Relaxed point defects in InScTe2 (R-3m)

Each is one defect in a periodic cell, named by the atoms that it adds and removes. Nearby atoms may have rearranged, and its site needn't be the most stable one. Unless it was free, the lattice is the bulk crystal's, which may come from another functional.

One interstitial H atom (HIn8Sc8Te16), relaxed in r2SCAN+rVV10 with the lattice free:
33
Lattice="4.1722 7.2264 0 0 -14.4528 0 0 -24.088 -15.7552" pbc="T T T"
In 0.005 -38.354 -15.744
In 1.928 -35.023 -15.744
In 2.254 -27.796 -15.744
In 0.005 -31.316 -15.577
Te 0.005 -26.498 -13.969
Te 0.005 -33.712 -13.339
Te 2.08 -30.117 -13.339
Te 2.102 -22.891 -13.339
Sc 0.005 -28.576 -11.777
Sc 1.805 -25.459 -11.777
Sc 2.377 -18.232 -11.777
Sc 0.005 -21.68 -11.743
H 0.005 -26.498 -11.37
Te 0.005 -16.863 -10.28
Te 0.005 -24.024 -9.975
Te 2.034 -20.509 -9.975
Te 2.147 -13.282 -9.975
In 0.005 -19.117 -7.92
In 1.958 -15.735 -7.92
In 2.224 -8.509 -7.92
In 0.005 -12.045 -7.792
Te 0.005 -21.68 -5.713
Te 2.073 -18.057 -5.592
Te 0.005 -14.474 -5.592
Te 2.109 -10.83 -5.592
Sc 2.138 -13.276 -3.961
Sc 0.005 -9.582 -3.961
Sc 2.044 -6.05 -3.961
Sc 0.005 -16.863 -3.865
Te 0.005 -12.045 -2.43
Te 2.081 -8.426 -2.222
Te 0.005 -4.83 -2.222
Te 2.101 -1.2 -2.222
